Relaxed structures: P63/mmc MnSb(10-11) on P63mc CdS(10-10)

2 cells of MnSb(10-11) on 2 of CdS(10-10), with [1-210] along [1-210]; the film is strained by +0.6% and −0.3% in the plane and −0.2% along its normal. The learned potential PET-MAD placed the film on the substrate, for up to three pairs of terminations. DFT then relaxed up to 6 Å on each side of the interface, with the rest of the substrate held and the rest of the film rigid, and the same atoms of each slab alone.

The interface (24 Cd, 16 Mn, 24 S and 16 Sb atoms), relaxed in r2SCAN+rVV10:
80
Lattice="4.1492 0 0 0 13.5215 0 0 0 44.8" pbc="T T F"
S 2.075 4.019 6.74
S 2.075 10.78 6.74
Cd 2.078 6.305 7.492
Cd 2.078 13.066 7.492
Cd 0 3.365 7.98
Cd 0 10.125 7.98
S 0.002 0.775 8.129
S 0.002 7.536 8.129
S 0 4.176 10.445
S 0 10.937 10.445
Cd 0 6.713 10.548
Cd 0 13.474 10.548
S 2.075 0.842 11.672
Cd 2.075 3.383 11.672
S 2.075 7.603 11.672
Cd 2.075 10.144 11.672
Cd 2.075 0.003 14.068
S 2.075 4.223 14.068
Cd 2.075 6.764 14.068
S 2.075 10.984 14.068
S 0 0.842 15.265
Cd 0 3.383 15.265
S 0 7.603 15.265
Cd 0 10.144 15.265
Cd 0 0.003 17.661
S 0 4.223 17.661
Cd 0 6.764 17.661
S 0 10.984 17.661
S 2.075 0.842 18.859
Cd 2.075 3.383 18.859
S 2.075 7.603 18.859
Cd 2.075 10.144 18.859
Cd 2.075 0.003 21.254
S 2.075 4.223 21.254
Cd 2.075 6.764 21.254
S 2.075 10.984 21.254
S 4.089 0.841 22.535
Cd 4.134 3.387 22.456
S 0.06 7.601 22.535
Cd 0.015 10.147 22.453
S 0.849 4.255 24.682
S 3.312 11.019 24.68
Cd 3.391 0.054 24.87
Cd 0.77 6.812 24.866
Cd 3.002 3.908 26.202
Cd 1.16 10.633 26.187
S 1.292 0.469 26.321
S 2.868 7.225 26.32
Mn 1.019 2.539 27.46
Mn 3.143 9.292 27.47
Sb 1.009 4.884 28.767
Mn 3.078 6.733 28.81
Sb 3.153 11.645 28.762
Mn 1.084 13.496 28.806
Sb 3.135 1.881 29.224
Sb 1.028 8.638 29.228
Mn 3.095 4.352 30.525
Mn 1.067 11.113 30.522
Sb 1.042 0.083 31.691
Sb 3.12 6.843 31.694
Mn 3.116 1.908 31.982
Mn 1.046 8.669 31.984
Sb 1.03 3.769 32.24
Sb 3.132 10.531 32.238
Mn 1.044 6.276 33.469
Mn 3.118 13.037 33.469
Sb 3.118 1.987 34.732
Sb 1.044 8.748 34.732
Mn 1.044 3.834 34.985
Mn 3.118 10.594 34.985
Sb 3.118 5.68 35.237
Sb 1.044 12.441 35.237
Mn 1.044 1.391 36.5
Mn 3.118 8.152 36.5
Sb 1.044 3.864 37.763
Sb 3.118 10.624 37.763
Mn 3.118 5.71 38.016
Mn 1.044 12.471 38.016
Sb 3.118 0.796 38.268
Sb 1.044 7.557 38.268

The strained slab of P63/mmc MnSb(10-11) alone (16 Mn and 16 Sb atoms), relaxed in r2SCAN+rVV10:
32
Lattice="4.1492 0 0 0 13.5215 0 0 0 24" pbc="T T F"
Mn 1.045 3.018 6.818
Mn 3.12 9.779 6.818
Sb 1.045 5.476 7.734
Sb 3.12 12.237 7.734
Mn 1.045 0.394 8.211
Mn 3.12 7.155 8.211
Sb 3.12 2.201 8.289
Sb 1.045 8.962 8.289
Mn 3.12 4.708 9.555
Mn 1.046 11.468 9.555
Sb 1.045 0.383 10.948
Sb 3.12 7.143 10.948
Mn 3.12 2.239 11.089
Mn 1.045 8.999 11.089
Sb 1.045 4.081 11.36
Sb 3.12 10.842 11.36
Mn 1.045 6.549 12.631
Mn 3.12 13.31 12.631
Sb 3.12 2.26 13.894
Sb 1.045 9.021 13.894
Mn 1.045 4.107 14.147
Mn 3.12 10.867 14.147
Sb 3.12 5.953 14.4
Sb 1.045 12.714 14.4
Mn 1.045 1.664 15.662
Mn 3.12 8.425 15.662
Sb 1.045 4.136 16.925
Sb 3.12 10.897 16.925
Mn 3.12 5.983 17.178
Mn 1.045 12.744 17.178
Sb 3.12 1.069 17.431
Sb 1.045 7.83 17.431

The interface (24 Cd, 16 Mn, 24 S and 16 Sb atoms), relaxed in r2SCAN+rVV10:
80
Lattice="4.1492 0 0 0 13.5215 0 0 0 46.08" pbc="T T F"
S 2.075 4.019 6.893
S 2.075 10.78 6.893
Cd 2.078 6.305 7.644
Cd 2.078 13.066 7.644
Cd 0 3.365 8.133
Cd 0 10.125 8.133
S 0.002 0.775 8.281
S 0.002 7.536 8.281
S 0 4.176 10.598
S 0 10.937 10.598
Cd 0 6.713 10.701
Cd 0 13.474 10.701
S 2.075 0.842 11.825
Cd 2.075 3.383 11.825
S 2.075 7.603 11.825
Cd 2.075 10.144 11.825
Cd 2.075 0.003 14.22
S 2.075 4.223 14.22
Cd 2.075 6.764 14.22
S 2.075 10.984 14.22
S 0 0.842 15.418
Cd 0 3.383 15.418
S 0 7.603 15.418
Cd 0 10.144 15.418
Cd 0 0.003 17.814
S 0 4.223 17.814
Cd 0 6.764 17.814
S 0 10.984 17.814
S 2.075 0.842 19.011
Cd 2.075 3.383 19.011
S 2.075 7.603 19.011
Cd 2.075 10.144 19.011
Cd 2.075 0.003 21.407
S 2.075 4.223 21.407
Cd 2.075 6.764 21.407
S 2.075 10.984 21.407
S 4.124 0.853 22.599
Cd 4.149 3.392 22.601
S 0.025 7.613 22.599
Cd 0 10.152 22.601
Cd 3.79 0.051 24.987
S 3.935 4.314 24.952
Cd 0.356 6.812 24.987
S 0.214 11.076 24.951
S 1.697 0.99 26.15
S 2.45 7.752 26.15
Cd 1.855 3.585 26.28
Cd 2.295 10.346 26.279
Mn 1.185 0.608 28.475
Sb 0.997 5.372 28.476
Mn 2.961 7.369 28.476
Sb 3.149 12.133 28.476
Sb 3.268 2.378 29.019
Sb 0.878 9.139 29.019
Mn 3.102 4.855 30.185
Mn 1.044 11.616 30.185
Sb 1.044 0.577 31.376
Sb 3.101 7.338 31.376
Mn 3.122 2.394 31.723
Mn 1.024 9.154 31.724
Sb 1.043 4.241 31.924
Sb 3.103 11.002 31.924
Mn 1.028 6.703 33.212
Mn 3.117 13.463 33.212
Sb 3.11 2.422 34.453
Sb 1.035 9.183 34.453
Mn 1.035 4.269 34.706
Mn 3.11 11.03 34.706
Sb 3.11 6.115 34.959
Sb 1.035 12.876 34.959
Mn 1.035 1.827 36.222
Mn 3.11 8.587 36.222
Sb 1.035 4.299 37.484
Sb 3.11 11.06 37.484
Mn 3.11 6.145 37.737
Mn 1.035 12.906 37.737
Sb 3.11 1.231 37.99
Sb 1.035 7.992 37.99
Mn 3.11 3.703 39.253
Mn 1.035 10.464 39.253

The strained slab of P63/mmc MnSb(10-11) alone (16 Mn and 16 Sb atoms), relaxed in r2SCAN+rVV10:
32
Lattice="4.1492 0 0 0 13.5215 0 0 0 24" pbc="T T F"
Sb 1.033 5.704 6.618
Sb 3.108 12.465 6.618
Mn 1.033 0.731 6.99
Mn 3.108 7.492 6.99
Sb 3.108 2.44 7.063
Sb 1.033 9.2 7.063
Mn 3.108 4.916 8.292
Mn 1.033 11.677 8.292
Sb 1.033 0.584 9.708
Sb 3.108 7.345 9.708
Mn 3.108 2.428 9.833
Mn 1.033 9.189 9.833
Sb 1.033 4.286 10.08
Sb 3.108 11.047 10.08
Mn 1.033 6.734 11.429
Mn 3.108 13.495 11.429
Sb 3.108 2.46 12.631
Sb 1.033 9.221 12.631
Mn 1.033 4.306 12.884
Mn 3.108 11.067 12.884
Sb 3.108 6.153 13.137
Sb 1.033 12.914 13.137
Mn 1.033 1.864 14.4
Mn 3.108 8.625 14.4
Sb 1.033 4.336 15.662
Sb 3.108 11.097 15.662
Mn 3.108 6.183 15.915
Mn 1.033 12.943 15.915
Sb 3.108 1.268 16.168
Sb 1.033 8.029 16.168
Mn 3.108 3.741 17.431
Mn 1.033 10.501 17.431
